Relaxed surfaces of SnTi3O8 (P2/m)

Miller indices refer to the conventional cell with roughly a = 9.3 Å, b = 3.0 Å, c = 4.6 Å, beta = 90.2°. A slab's termination, or an adsorbate's site, needn't be the most stable one. Unless it was free, the lattice is the bulk crystal's, which may come from another functional.

A (100) slab (8 O, 1 Sn and 3 Ti atoms), relaxed in RPBE with the first 7 atoms held:
12
Lattice="3.0464 0 0 0 4.7337 0 0 0 23.6759" pbc="T T F"
O 1.523 0.54 6.079
Ti 0 0.079 7.058
O 1.523 3.594 7.867
O 0 1.341 8.415
Ti 1.523 2.379 9.3
O 0 3.258 10.204
O 1.523 0.985 10.757
Sn 0 0.036 11.749
O 1.523 3.676 12.679
O 0 1.294 13.359
Ti 1.523 2.474 14.128
O 0 2.989 15.087

A (100) slab (8 O, 1 Sn and 3 Ti atoms), relaxed in RPBE with the first 7 atoms held:
12
Lattice="3.0464 0 0 0 4.7337 0 0 0 23.6759" pbc="T T F"
O 0 2.972 6.097
Ti 1.523 2.455 7.055
O 0 1.273 7.822
O 1.523 3.657 8.504
Sn 0 0.016 9.434
O 1.523 0.985 10.419
O 0 3.258 10.972
Ti 1.523 2.454 11.883
O 0 1.404 12.786
O 1.523 3.664 13.299
Ti 0 0.147 14.13
O 1.523 0.591 15.113

A (100) slab with H added as an adsorbate (1 H, 16 O, 2 Sn and 6 Ti atoms, net moment 1 μB), relaxed in RPBE with the first 14 atoms held:
25
Lattice="3.0464 4.7337 0 -3.0464 4.7337 0 0 0 23.6759" pbc="T T F"
O 0 2.972 6.097
O 0 7.706 6.097
Ti -1.523 2.455 7.055
Ti 1.523 2.455 7.055
O 0 1.273 7.822
O 0 6.007 7.822
O -1.523 3.657 8.504
O 1.523 3.657 8.504
Sn 0 0.016 9.434
Sn 0 4.749 9.434
O -1.523 5.718 10.419
O 1.523 5.718 10.419
O 0 3.258 10.972
O 0 7.992 10.972
Ti -1.524 7.091 11.811
Ti -1.524 2.415 11.887
O -0.006 1.348 12.841
O 0.007 6.081 12.84
O 1.524 3.641 13.343
O -1.523 3.661 13.419
Ti 0.078 4.76 14.068
Ti 2.969 4.761 14.07
O 1.523 5.266 15.169
O -1.522 5.182 15.332
H -1.521 5.855 16.03

A (100) slab with H added as an adsorbate (1 H, 16 O, 2 Sn and 6 Ti atoms, net moment 0.4 μB), relaxed in RPBE with the first 14 atoms held:
25
Lattice="3.0464 4.7337 0 -3.0464 4.7337 0 0 0 23.6759" pbc="T T F"
O -1.523 5.274 6.079
O 1.523 5.274 6.079
Ti 0 0.079 7.058
Ti 0 4.813 7.058
O -1.523 3.594 7.867
O 1.523 3.594 7.867
O 0 1.341 8.415
O 0 6.075 8.415
Ti -1.523 2.379 9.3
Ti 1.523 2.379 9.3
O 0 3.258 10.204
O 0 7.992 10.204
O -1.523 5.718 10.757
O 1.523 5.718 10.757
Sn 0 4.776 11.729
Sn 0 9.441 11.662
O -1.514 3.703 12.724
O 1.515 3.705 12.726
O 0.002 1.263 13.31
O -0.001 6.061 13.409
Ti -1.423 2.392 14.051
Ti 1.427 2.395 14.055
O -0.002 2.864 15.202
O 0.004 7.633 15.26
H 0.021 8.279 15.98

A (100) slab with H added as an adsorbate (1 H, 16 O, 2 Sn and 6 Ti atoms, net moment 1 μB), relaxed in RPBE with the first 14 atoms held:
25
Lattice="3.0464 4.7337 0 -3.0464 4.7337 0 0 0 23.6759" pbc="T T F"
O 0 2.972 6.097
O 0 7.706 6.097
Ti -1.523 2.455 7.055
Ti 1.523 2.455 7.055
O 0 1.273 7.822
O 0 6.007 7.822
O -1.523 3.657 8.504
O 1.523 3.657 8.504
Sn 0 0.016 9.434
Sn 0 4.749 9.434
O -1.523 5.718 10.419
O 1.523 5.718 10.419
O 0 3.258 10.972
O 0 7.992 10.972
Ti -1.523 7.085 11.744
Ti -1.523 2.394 11.939
O -0.032 1.295 12.79
O 0.032 6.029 12.79
O 1.523 3.404 13.543
O -1.523 3.648 13.498
Ti 0.053 0.165 14.198
H 1.523 2.691 14.223
Ti -0.053 4.899 14.198
O -1.523 5.612 15.109
O 1.523 5.255 15.158

A (100) slab with H added as an adsorbate (1 H, 16 O, 2 Sn and 6 Ti atoms, net moment 0.8 μB), relaxed in RPBE with the first 14 atoms held:
25
Lattice="3.0464 4.7337 0 -3.0464 4.7337 0 0 0 23.6759" pbc="T T F"
O -1.523 5.274 6.079
O 1.523 5.274 6.079
Ti 0 0.079 7.058
Ti 0 4.813 7.058
O -1.523 3.594 7.867
O 1.523 3.594 7.867
O 0 1.341 8.415
O 0 6.075 8.415
Ti -1.523 2.379 9.3
Ti 1.523 2.379 9.3
O 0 3.258 10.204
O 0 7.992 10.204
O -1.523 5.718 10.757
O 1.523 5.718 10.757
Sn 0 9.425 11.629
Sn 0 4.777 11.732
O -1.494 3.676 12.693
O 1.494 3.676 12.694
O 0 1.106 13.456
O 0 6.08 13.505
H 0 0.377 14.122
Ti -1.587 2.561 14.204
Ti 1.586 2.561 14.204
O 0 2.906 15.146
O 0 8.086 15.057

A (100) slab (16 O, 2 Sn and 6 Ti atoms), relaxed in RPBE with the first 14 atoms held:
24
Lattice="3.0464 4.7337 0 -3.0464 4.7337 0 0 0 23.6759" pbc="T T F"
O 0 2.972 6.097
O 0 7.706 6.097
Ti -1.523 2.455 7.055
Ti 1.523 2.455 7.055
O 0 1.273 7.822
O 0 6.007 7.822
O -1.523 3.657 8.504
O 1.523 3.657 8.504
Sn 0 0.016 9.434
Sn 0 4.749 9.434
O -1.523 5.718 10.419
O 1.523 5.718 10.419
O 0 3.258 10.972
O 0 7.992 10.972
Ti -1.524 2.45 11.889
Ti 1.522 2.458 11.875
O -0.001 1.406 12.787
O -0.004 6.14 12.787
O -1.521 3.665 13.293
O 1.525 3.666 13.302
Ti -0.002 0.145 14.129
Ti 0.003 4.88 14.13
O -1.523 5.314 15.116
O 1.524 5.332 15.112
